Relaxed structures: P63/mmc InGaO3(10-12) on P42/mnm SnO2(110)

1 cell of InGaO3(10-12) on 2 of SnO2(110), with [1-210] along [001]; the film is strained by +0.8% and −3.5% in the plane and +1.5% along its normal. The learned potential PET-MAD placed the film on the substrate, for up to three pairs of terminations. DFT then relaxed up to 6 Å on each side of the interface, with the rest of the substrate held and the rest of the film rigid, and the same atoms of each slab alone.

The interface (14 Ga, 14 In, 90 O and 24 Sn atoms), relaxed in r2SCAN+rVV10:
142
Lattice="3.2048 0 0 0 13.4405 0 0 0 51.84" pbc="T T F"
O 3.204 0 6.768
O 3.204 6.721 6.768
O 1.602 2.111 7.941
O 1.602 4.6 7.938
Sn 1.602 6.716 7.933
O 1.602 8.831 7.941
O 1.602 11.32 7.938
Sn 1.602 13.437 7.933
Sn 3.204 3.356 8.204
Sn 3.204 10.076 8.204
O 0.001 6.716 9.381
O 0.001 13.437 9.381
O 3.204 3.359 10.197
O 3.204 10.08 10.197
Sn 0 6.718 11.427
Sn 0 13.438 11.427
O 1.603 1.313 11.474
Sn 1.602 3.358 11.516
O 1.602 5.403 11.475
O 1.603 8.033 11.474
Sn 1.602 10.078 11.516
O 1.602 12.123 11.475
O 0 3.36 12.773
O 0 10.08 12.773
O 0 0 13.521
O 0 6.72 13.521
Sn 1.602 0 14.827
O 1.602 2.054 14.827
Sn 0 3.36 14.827
O 1.602 4.666 14.827
Sn 1.602 6.72 14.827
O 1.602 8.774 14.827
Sn 0 10.08 14.827
O 1.602 11.386 14.827
O 0 0 16.133
O 0 6.72 16.133
O 0 3.36 16.881
O 0 10.08 16.881
Sn 0 0 18.187
O 1.602 1.306 18.187
Sn 1.602 3.36 18.187
O 1.602 5.414 18.187
Sn 0 6.72 18.187
O 1.602 8.026 18.187
Sn 1.602 10.08 18.187
O 1.602 12.134 18.187
O 0 3.36 19.493
O 0 10.08 19.493
O 0 0 20.241
O 0 6.72 20.241
O 1.602 2.056 21.521
Sn 0 3.355 21.527
O 1.602 4.678 21.525
Sn 1.602 6.719 21.52
O 1.602 8.778 21.547
Sn 0 10.083 21.54
Sn 1.602 0.006 21.594
O 1.602 11.373 21.58
O 0 6.779 22.819
O 0 13.419 22.902
O 0 3.369 23.541
O 0 10.019 23.625
O 1.602 5.478 24.845
Sn 0 6.733 24.837
O 1.602 1.289 24.889
Sn 1.602 3.355 24.861
Sn 1.602 10.085 24.877
O 1.602 12.076 24.89
O 1.602 8.059 24.972
Sn 0 13.426 25.042
O 3.204 3.611 26.068
O 0 9.992 26.421
O 3.204 6.733 26.918
O 3.204 13.157 27.027
O 1.601 1.922 27.766
Ga 1.602 6.308 27.755
In 1.601 9.974 28.049
In 3.204 3.109 28.12
Ga 1.601 0.13 28.216
O 1.601 4.67 28.477
O 1.601 11.799 29.039
O 1.601 7.514 29.181
O 3.204 9.583 29.346
O 3.203 0.455 29.528
Ga 3.203 7.812 30.195
O 3.203 3.242 30.269
In 3.203 11.599 30.516
In 1.601 4.577 30.676
O 3.203 6.047 30.984
Ga 3.204 1.461 31.084
O 3.203 8.604 31.905
O 1.601 10.872 31.869
O 1.601 1.967 32.002
O 3.204 13.181 31.993
O 1.599 4.558 32.828
Ga 1.601 9.081 32.797
In 1.601 12.653 33.248
In 3.203 5.934 33.25
Ga 1.603 2.79 33.703
O 1.6 7.313 33.673
O 1.601 0.996 34.52
O 1.601 9.899 34.522
O 0 3.224 34.611
O 3.203 12.125 34.611
Ga 3.203 10.332 35.43
O 3.202 5.809 35.461
In 3.203 0.464 35.881
In 1.6 7.186 35.884
Ga 0 4.041 36.337
O 3.203 8.565 36.307
O 3.203 2.247 37.153
O 1.603 4.476 37.245
O 3.203 11.15 37.155
O 1.601 13.376 37.244
O 1.599 7.06 38.094
Ga 1.601 11.584 38.064
In 1.601 1.716 38.515
In 3.203 8.437 38.517
O 1.6 9.816 38.94
Ga 1.603 5.293 38.97
O 1.601 12.426 39.729
O 1.6 3.494 39.815
O 3.203 1.21 39.895
O 3.204 5.718 39.886
Ga 3.203 12.836 40.57
O 3.201 8.305 40.732
In 1.599 9.655 41.149
In 3.203 3.052 41.18
O 3.202 11.068 41.462
Ga 3.203 6.52 41.656
O 3.203 0.052 42.336
O 3.202 4.755 42.45
O 1.6 7.039 42.516
O 1.599 2.35 42.58
Ga 1.601 0.619 43.144
O 1.598 9.874 43.455
In 3.2 11.327 43.619
In 1.599 4.212 43.983
Ga 1.598 8.05 44.156
O 1.598 12.592 44.287
O 3.201 7.801 44.892
O 3.2 3.756 45.075

The strained slab of P63/mmc InGaO3(10-12) alone (14 Ga, 14 In and 42 O atoms), relaxed in r2SCAN+rVV10:
70
Lattice="3.2048 0 0 0 13.4405 0 0 0 32" pbc="T T F"
O 3.203 10.668 6.816
O 3.203 6.572 6.986
O 1.601 1.788 7.612
Ga 1.601 6.319 7.72
In 1.6 10.202 7.891
In 3.203 3.056 8.248
O 1.601 4.51 8.426
Ga 1.601 0.318 8.739
O 1.6 12.03 9.311
O 1.6 7.337 9.356
O 3.203 9.62 9.447
O 3.203 0.866 9.555
Ga 3.203 7.861 10.215
O 3.203 3.305 10.408
In 1.6 4.721 10.729
In 3.203 11.328 10.699
O 3.203 6.076 11.146
Ga 3.204 1.543 11.307
O 3.203 8.651 12
O 3.203 13.17 11.992
O 1.6 10.875 12.072
O 1.601 1.95 12.152
O 1.599 4.558 12.943
Ga 1.6 9.082 12.912
In 3.202 5.935 13.365
In 1.601 12.654 13.363
Ga 1.603 2.791 13.818
O 1.6 7.314 13.788
O 1.6 0.996 14.634
O 1.6 9.9 14.637
O 0 3.225 14.726
O 3.203 12.126 14.726
Ga 3.203 10.333 15.545
O 3.202 5.809 15.576
In 3.203 0.465 15.996
In 1.6 7.186 15.999
O 3.202 8.565 16.422
Ga 0 4.042 16.452
O 3.203 2.248 17.268
O 3.203 11.151 17.27
O 1.602 4.476 17.36
O 1.601 13.377 17.359
O 1.599 7.061 18.209
Ga 1.6 11.584 18.179
In 1.601 1.716 18.63
In 3.202 8.437 18.632
Ga 1.603 5.293 19.085
O 1.6 9.816 19.055
O 1.6 12.427 19.844
O 1.6 3.495 19.93
O 3.203 1.21 20.01
O 3.204 5.718 20.002
Ga 3.202 12.836 20.685
O 3.201 8.305 20.847
In 3.202 3.052 21.295
In 1.599 9.655 21.264
O 3.202 11.069 21.578
Ga 3.203 6.52 21.771
O 3.203 0.053 22.451
O 3.202 4.755 22.565
O 1.6 7.04 22.631
O 1.599 2.35 22.695
Ga 1.6 0.619 23.259
O 1.598 9.874 23.57
In 3.2 11.327 23.734
In 1.598 4.213 24.099
Ga 1.598 8.05 24.271
O 1.597 12.593 24.402
O 3.2 7.802 25.007
O 3.2 3.757 25.189
